Relaxed point defects in CaPtSiO5 (C2/c)

Each is one defect in a periodic cell, named by the atoms that it adds and removes. Nearby atoms may have rearranged, and its site needn't be the most stable one. Unless it was free, the lattice is the bulk crystal's, which may come from another functional.

One O vacancy (Ca10O49Pt10Si10), relaxed in r2SCAN:
79
Lattice="6.2395 4.4144 -6.5064 6.9152 4.4144 6.3425 23.6964 4.4144 12.5621" pbc="T T T"
O 5.379 3.664 -4.842
Si 13.88 6.078 -1.765
O 10.624 5.267 -1.741
O 12.793 6.997 -0.951
O 8.052 5.084 -0.614
Pt 9.886 4.429 -0.119
O 14.98 8.199 0.353
O 16.807 6.265 0.573
O 10.224 6.259 0.713
Si 15.713 7.172 1.408
O 18.973 7.984 1.359
Ca 2.577 1.468 1.484
Si 5.849 2.752 1.51
O 9.117 3.577 1.486
Ca 12.4 5.878 1.524
O 14.615 6.246 2.191
O 4.748 1.845 2.313
O 16.411 8.229 2.451
O 6.52 3.775 2.608
Pt 14.972 4.429 3.01
Pt 18.262 8.843 2.973
Pt 8.376 4.402 3.115
O 16.795 5.101 3.497
O 20.115 9.444 3.507
O 10.244 5.013 3.603
O 18.629 7.02 3.777
O 8.735 2.571 3.918
O 12.011 6.976 3.883
O 14.203 5.254 4.626
Si 17.522 6.106 4.561
Ca 20.81 7.388 4.561
Ca 10.926 2.977 4.697
Si 10.941 6.037 4.676
Ca 14.154 7.432 4.821
O 23.002 7.004 5.333
O 16.454 6.998 5.425
O 18.321 5.03 5.499
O 21.516 9.437 5.614
O 11.63 5.018 5.755
Pt 23.374 8.833 6.123
Pt 29.901 8.835 6.102
Pt 13.49 4.4 6.261
O 25.237 8.181 6.617
O 18.659 8.236 6.701
O 15.312 3.749 6.834
O 20.473 6.318 6.773
O 13.864 6.223 7.082
Ca 25.972 10.23 7.623
Si 19.383 7.157 7.697
Si 25.892 7.16 7.729
Ca 22.548 5.823 7.826
O 22.686 8.002 7.766
Ca 16.055 5.814 7.861
O 18.303 6.217 8.497
O 24.79 6.225 8.508
O 28.07 10.733 8.684
O 20.072 8.147 8.812
O 16.781 3.796 8.901
O 26.484 8.189 8.881
Pt 18.646 4.413 9.353
Pt 28.328 8.858 9.511
O 20.51 5.076 9.862
O 30.208 9.43 9.956
O 32.093 11.391 10.008
O 22.267 7.021 10.187
Ca 24.545 7.436 10.729
Si 31.019 10.505 10.881
Ca 34.279 11.848 10.851
O 17.88 5.226 10.989
O 24.439 5.245 10.979
Si 21.165 6.102 10.975
O 26.653 6.98 11.689
O 20.046 6.997 11.772
O 21.808 5.083 12.094
Pt 27.119 8.862 12.282
O 28.954 8.194 12.92
O 24.009 6.204 13.479
O 26.36 8.08 14.063
Si 22.928 7.143 14.261
